Relaxed structures: R-3 Y6WO12(11-20) on C2/m Ga2O3(100)

1 cell of Y6WO12(11-20) on 3 of Ga2O3(100), with [1-10-1] along [011]; the film is strained by +3.3% and −1.9% in the plane and −0.6% along its normal. The learned potential PET-MAD placed the film on the substrate, for up to three pairs of terminations. DFT then relaxed up to 6 Å on each side of the interface, with the rest of the substrate held and the rest of the film rigid, and the same atoms of each slab alone.

The interface (48 Ga, 120 O, 4 W and 24 Y atoms), relaxed in r2SCAN+rVV10:
196
Lattice="3.0397 5.807 0 -6.0793 5.807 0 0 0 56" pbc="T T F"
O -4.56 4.522 6.75
O -1.52 4.522 6.75
O 1.52 4.522 6.75
O -4.562 7.026 6.731
O -1.522 7.026 6.731
O 1.518 7.026 6.731
Ga -3.041 5.777 7.008
Ga -0.002 5.777 7.008
Ga -3.041 11.584 7.008
Ga -1.52 2.866 7.609
Ga -4.56 8.673 7.609
Ga -1.52 8.673 7.609
O 0 2.854 8.671
O -3.04 8.661 8.671
O -0.001 8.661 8.671
O -3.04 5.8 8.899
O 0 5.8 8.899
O -3.04 11.607 8.899
Ga -4.559 5.769 9.914
Ga -1.52 5.769 9.914
Ga 1.52 5.768 9.914
Ga -3.042 2.958 10.62
Ga -0.002 2.958 10.62
Ga -3.042 8.765 10.62
O -1.521 1.573 10.824
O -1.522 4.153 10.755
O 1.518 4.153 10.755
O -4.561 7.38 10.824
O -1.521 7.38 10.824
O -1.522 9.96 10.755
O 0 2.749 12.643
O -3.04 8.556 12.643
O 0 8.556 12.643
O 0 0.141 12.731
O -3.04 5.948 12.731
O 0 5.948 12.731
Ga -4.559 7.16 12.811
Ga -1.52 7.16 12.811
Ga 1.52 7.16 12.811
Ga -3.04 4.341 13.619
Ga 0 4.341 13.619
Ga -3.04 10.148 13.619
O -1.52 1.485 14.741
O -1.52 4.299 14.658
O 1.52 4.299 14.658
O -4.559 7.292 14.741
O -1.52 7.292 14.741
O -1.52 10.106 14.658
Ga 0 1.442 15.78
Ga -3.04 7.249 15.78
Ga 0 7.249 15.78
Ga -4.559 4.431 16.588
Ga -1.52 4.431 16.588
Ga 1.52 4.43 16.588
O -3.04 5.643 16.668
O 0 5.643 16.668
O -3.04 11.45 16.668
O -3.04 3.035 16.756
O 0 3.035 16.756
O -3.04 8.842 16.756
O -1.52 4.206 18.585
O 1.52 4.206 18.585
O -1.52 10.013 18.585
O -1.52 1.599 18.673
O -4.559 7.405 18.673
O -1.52 7.405 18.673
Ga 0 2.811 18.753
Ga -3.04 8.618 18.753
Ga 0 8.618 18.753
Ga -4.559 5.799 19.56
Ga -1.52 5.799 19.56
Ga 1.52 5.799 19.56
O -3.04 5.756 20.599
O 0 5.756 20.599
O -3.04 11.563 20.599
O -3.04 2.942 20.683
O 0 2.942 20.683
O -3.04 8.749 20.683
Ga -1.52 2.9 21.722
Ga -4.559 8.707 21.722
Ga -1.52 8.707 21.722
Ga 0 0.081 22.529
Ga -3.04 5.888 22.529
Ga 0 5.888 22.529
O -4.559 7.1 22.609
O -1.52 7.1 22.609
O 1.52 7.1 22.609
O -4.559 4.492 22.697
O -1.52 4.492 22.697
O 1.52 4.492 22.697
O -3.05 5.645 24.499
O 0.022 5.667 24.525
O -3.052 11.495 24.532
O -3.017 3.074 24.599
O -0.006 3.069 24.646
O -3.054 8.899 24.554
Ga -1.513 4.278 24.708
Ga 1.516 4.288 24.704
Ga -1.522 10.077 24.691
Ga -3.082 7.275 25.357
Ga -0.037 1.46 25.538
Ga 0.083 7.274 25.463
O -1.527 7.22 26.32
O -4.541 7.233 26.461
O 1.537 4.43 26.647
O 1.513 7.25 26.624
O -1.529 10.169 26.617
O -1.532 4.388 26.66
Ga -3.071 4.34 27.686
Ga 0.012 4.403 27.678
Ga -3.026 10.177 27.703
Ga -1.591 7.181 28.137
Ga -4.53 7.274 28.368
O -3.002 8.501 28.517
O 0.109 2.786 28.561
O -3.047 5.981 28.558
O -0.129 8.511 28.576
O 0.079 0.159 28.659
Ga -1.405 1.486 28.682
O -0.123 5.977 28.696
O -1.382 1.733 30.562
Y -0.58 7.835 30.821
O -3.111 3.912 31.503
Y -0.931 3.987 31.479
O -2.639 7.8 31.467
O 1.215 3.551 31.74
O -0.218 6.015 31.928
Y 2.1 5.69 31.98
O -5.001 6.678 32.307
W -3.882 8.05 32.767
O -2.839 9.81 33.297
O -1.365 4.211 33.578
Y -3.675 4.54 33.556
O 1.627 6.407 33.92
O -2.883 6.785 33.928
Y -0.638 6.224 34.256
O 1.257 2.677 34.44
O -0.222 8.342 34.682
Y -0.985 2.603 35.019
Y 2.463 4.787 35.339
O -4.395 4.893 35.633
O 0.276 4.884 36.016
Y -4.01 7.025 36.141
O -0.179 1.046 36.356
O -1.794 6.412 36.505
Y -0.988 8.774 36.755
O -3.231 9.014 36.786
O -1.803 3.607 37.044
W -0.782 5.177 37.592
O 0.238 6.749 38.139
Y -0.576 1.578 38.428
O -4.412 7.147 38.397
O 0.233 3.942 38.675
O -1.381 9.307 38.826
Y -3.633 9.134 39.044
O -1.836 5.468 39.167
O 2.839 5.441 39.562
Y -4.034 5.52 39.829
Y -0.569 7.736 40.194
O -1.363 2.009 40.461
O -2.764 7.787 40.857
Y -0.97 4.122 40.982
O -3.219 3.95 41.197
O 1.245 3.509 41.346
Y 2.051 5.87 41.596
O -0.191 6.11 41.627
O -4.843 6.51 41.885
W -3.821 8.081 42.433
O -2.802 9.652 42.98
O -1.372 4.243 43.239
Y -3.616 4.482 43.269
O -2.807 6.846 43.516
O 1.658 6.404 43.668
Y -0.593 6.231 43.885
O 1.203 2.565 44.008
O -0.203 8.361 44.405
Y -0.981 2.677 44.696
Y 2.463 4.853 44.991
O -4.386 4.921 45.316
O 0.223 4.778 45.617
Y -3.943 7.016 45.767
O -0.122 1.05 46.096
O -1.739 6.457 46.091
O -3.204 9.031 46.396
Y -0.904 8.703 46.502
O -1.768 3.444 46.715
W -0.76 5.203 47.293
O 0.316 6.624 47.715
Y -0.626 1.702 48.038
O -4.363 7.293 48.2
O 0.204 3.912 48.315
Y -3.67 9.4 48.441
O -2.055 5.427 48.553
O -1.468 9.371 48.583
Y -4.135 5.486 49.289
O 2.824 5.651 49.252

The strained slab of R-3 Y6WO12(11-20) alone (48 O, 4 W and 24 Y atoms), relaxed in r2SCAN+rVV10:
76
Lattice="3.0397 5.807 0 -6.0793 5.807 0 0 0 32" pbc="T T F"
Y -0.468 7.768 6.738
O -1.339 1.803 6.76
O -3.123 3.885 7.432
O -2.54 7.841 7.453
Y -0.917 3.848 7.585
O 1.285 3.552 7.686
O -0.232 5.96 7.824
Y 2.111 5.747 7.979
O -4.926 6.657 8.294
W -3.829 8.065 8.729
O -2.829 9.816 9.304
Y -3.689 4.561 9.515
O -1.397 4.234 9.619
O 1.608 6.417 9.915
O -2.855 6.808 9.918
Y -0.649 6.244 10.254
O 1.252 2.68 10.393
O -0.221 8.349 10.678
Y -0.986 2.61 11.029
Y 2.465 4.789 11.323
O -4.389 4.905 11.607
O 0.279 4.893 12.003
Y -4.006 7.034 12.129
O -0.176 1.055 12.343
O -1.791 6.421 12.492
Y -0.985 8.782 12.742
O -3.227 9.022 12.773
O -1.799 3.615 13.031
W -0.778 5.186 13.579
O 0.241 6.757 14.127
Y -0.572 1.587 14.415
O -4.408 7.155 14.385
O 0.237 3.951 14.663
O -1.378 9.316 14.814
Y -3.629 9.143 15.031
O -1.833 5.477 15.155
O 2.842 5.449 15.55
Y -4.03 5.529 15.817
Y -0.565 7.745 16.182
O -1.359 2.018 16.449
O -2.76 7.796 16.844
Y -0.967 4.13 16.97
O -3.216 3.958 17.184
O 1.249 3.517 17.334
Y 2.055 5.879 17.584
O -0.188 6.119 17.614
O -4.839 6.519 17.872
W -3.817 8.089 18.42
O -2.798 9.661 18.968
O -1.369 4.252 19.226
Y -3.612 4.49 19.257
O -2.803 6.854 19.504
O 1.662 6.412 19.655
Y -0.589 6.24 19.873
O 1.207 2.574 19.996
O -0.2 8.369 20.392
Y -0.977 2.685 20.684
Y 2.466 4.861 20.979
O -4.383 4.929 21.304
O 0.227 4.786 21.604
Y -3.939 7.024 21.755
O -0.119 1.058 22.084
O -1.735 6.466 22.078
O -3.2 9.04 22.383
Y -0.9 8.712 22.49
O -1.764 3.453 22.703
W -0.756 5.211 23.281
O 0.32 6.633 23.703
Y -0.623 1.711 24.026
O -4.36 7.302 24.187
O 0.208 3.921 24.303
Y -3.666 9.409 24.429
O -2.051 5.436 24.541
O -1.464 9.38 24.571
O 2.827 5.66 25.239
Y -4.131 5.495 25.277
